Relaxed point defects in GeTe2 (P-3m1)

Each is one defect in a periodic cell, named by the atoms that it adds and removes. Nearby atoms may have rearranged, and its site needn't be the most stable one. Unless it was free, the lattice is the bulk crystal's, which may come from another functional.

One Ge vacancy (Ge17Te36), relaxed in r2SCAN+rVV10:
53
Lattice="-11.5316 0 0 5.7658 -9.9866 0 0 0 13.2911" pbc="T T T"
Ge -3.847 -6.663 0
Ge 0 -6.658 0.035
Ge 3.847 -6.663 0
Ge -1.919 -3.324 0
Ge 1.919 -3.324 0
Ge -7.694 0 0
Ge -3.838 0 0
Te -7.671 -4.429 1.668
Te -3.861 -4.429 1.668
Te -5.766 -1.129 1.668
Te -5.766 -8.232 1.766
Te -1.976 -7.798 1.751
Te 1.976 -7.798 1.751
Te 0 -4.376 1.751
Te -10.012 -0.877 1.766
Te -1.519 -0.877 1.766
Te -3.831 -8.87 4.932
Te 0 -8.863 4.93
Te 3.831 -8.87 4.932
Te -5.766 -5.559 4.912
Te -1.91 -5.555 4.93
Te 1.91 -5.555 4.93
Te -7.697 -2.214 4.912
Te -3.834 -2.214 4.912
Te 0 -2.234 4.932
Ge -3.844 -6.657 6.646
Ge 3.844 -6.657 6.646
Ge -5.766 -3.329 6.606
Ge -1.922 -3.329 6.646
Ge 1.922 -3.329 6.646
Ge -7.687 0 6.646
Ge -3.844 0 6.646
Ge 0 0 6.646
Ge 0 -6.658 6.685
Te -5.766 -7.753 8.359
Te -1.931 -7.773 8.379
Te 1.931 -7.773 8.379
Te -7.676 -4.432 8.362
Te -3.856 -4.432 8.362
Te 0 -4.427 8.379
Te -9.597 -1.117 8.359
Te -5.766 -1.123 8.362
Te -1.934 -1.117 8.359
Te -4.247 -9.11 11.526
Te 4.247 -9.11 11.526
Te -5.766 -5.61 11.54
Te -7.741 -2.188 11.54
Te -3.79 -2.188 11.54
Te 0 -1.754 11.526
Te 0 -8.858 11.623
Te -1.905 -5.558 11.623
Te 1.905 -5.558 11.623
Ge -5.766 -3.329 13.256
